Relaxed structures from a DFT study of the aqueous cleavage of the Si-O bond of Si(CH3)(OH)2-OSiH3 (a cluster model of a low-k organosilicate) by H2F3⁻; 3 further explicit waters

They can include metastable forms and fragments. Learned potentials proposed many of the starting structures.

The reactants' complex (1 C, 3 F, 16 H, 6 O and 2 Si atoms, charge -1, singlet), relaxed in B3LYP-D4 in a continuum of water:
28
pbc="F F F"
C 1.097 -1.393 -2.192
Si 1.209 -0.979 -0.401
O 0.922 0.644 -0.26
O 0.181 -1.821 0.559
O 2.713 -1.331 0.156
Si 3.547 -1.909 1.452
F -1.971 1.343 2.073
F -2.638 -0.142 -1.965
F 0.315 1.509 2.164
O -2.508 3.102 0.143
O -2.347 -0.944 0.674
O -1.147 1.701 -1.702
H 1.318 -2.459 -2.358
H 0.084 -1.186 -2.574
H 1.814 -0.795 -2.778
H 0.761 1.001 0.649
H -0.772 -1.527 0.6
H 4.991 -1.722 1.184
H 3.262 -3.353 1.644
H 3.171 -1.172 2.684
H -1.975 0.67 -1.873
H -0.768 1.432 2.144
H -2.126 3.955 0.4
H -2.353 2.504 0.915
H -2.272 -0.1 1.175
H -2.544 -0.679 -0.248
H -1.61 2.298 -1.05
H -0.356 1.353 -1.216

The products' complex (1 C, 3 F, 16 H, 6 O and 2 Si atoms, charge -1, singlet), relaxed in B3LYP-D4 in a continuum of water:
28
pbc="F F F"
C -1.085 -1.697 -2.354
Si 0.477 -0.984 -1.7
O 0.995 -1.875 -0.444
O 0.379 0.62 -1.369
O -1.39 1.313 0.458
Si -3.025 1.084 0.353
F 1.62 -1.018 -2.855
F 2.956 -1.252 1.005
F -0.097 0.692 2.514
O -0.623 -1.896 1.933
O 2.278 0.863 1.868
O 2.374 2.223 -0.381
H -1.421 -1.151 -3.249
H -1.878 -1.63 -1.591
H -0.953 -2.758 -2.616
H 1.811 -1.624 0.103
H -0.312 0.908 -0.705
H -3.394 1.335 -1.06
H -3.752 2.032 1.236
H -3.4 -0.302 0.729
H 2.595 -0.115 1.501
H -0.898 1.088 1.319
H -0.446 -0.967 2.205
H -0.131 -1.986 1.093
H 1.284 0.797 2.152
H 2.317 1.471 1.065
H 2.036 3.131 -0.358
H 1.683 1.698 -0.852

An intermediate (1 C, 3 F, 16 H, 6 O and 2 Si atoms, charge -1, singlet), relaxed in B3LYP-D4 in a continuum of water:
28
pbc="F F F"
C -1.05 -0.958 2.71
Si -0.906 0.231 1.283
O -1.593 -0.161 -0.203
O 0.657 -0.735 0.689
O 0.114 1.545 1.354
Si -0.09 3.167 1.521
F -2.278 1.189 1.722
F 1.619 1.954 -2.103
F 2.51 0.476 -0.603
O 0.298 -3.036 -0.555
O 0.614 -2.175 -3.112
O -0.45 0.28 -2.678
H -0.222 -0.788 3.418
H -1.998 -0.845 3.254
H -0.964 -1.999 2.361
H -2.499 0.173 -0.294
H 1.358 -0.236 0.173
H 1.247 3.792 1.377
H -0.989 3.712 0.473
H -0.636 3.514 2.857
H 2.064 1.258 -1.379
H 0.522 -1.624 0.242
H 0.453 -2.796 -1.507
H 0.979 -3.692 -0.341
H 1.55 -2.071 -3.342
H 0.269 -1.248 -3.001
H -0.845 0.138 -1.786
H 0.264 0.938 -2.532

An intermediate (1 C, 3 F, 16 H, 6 O and 2 Si atoms, charge -1, singlet), relaxed in B3LYP-D4 in a continuum of water:
28
pbc="F F F"
C 0.185 2.751 -0.011
Si -0.723 1.12 0.038
O -0.873 0.159 -1.342
O 0.866 0.186 0.414
O -1.323 0.517 1.479
Si -2.792 0.58 2.213
F -2.255 1.883 -0.316
F 2.561 0.22 -1.236
F 2.013 0.988 2.435
O 0.505 -2.468 0.852
O -0.149 -2.462 -1.784
O 2.419 -1.993 -2.772
H 1.279 2.661 0.031
H -0.087 3.305 -0.924
H -0.14 3.368 0.844
H -1.673 0.361 -1.849
H 0.708 -0.775 0.626
H -3.853 -0.042 1.382
H -2.675 -0.189 3.478
H -3.188 1.971 2.544
H 1.775 0.207 -0.485
H 1.539 0.67 1.613
H -0.282 -2.66 1.385
H 0.227 -2.621 -0.088
H -0.433 -1.524 -1.671
H 0.746 -2.39 -2.189
H 3.074 -2.632 -2.454
H 2.55 -1.192 -2.213
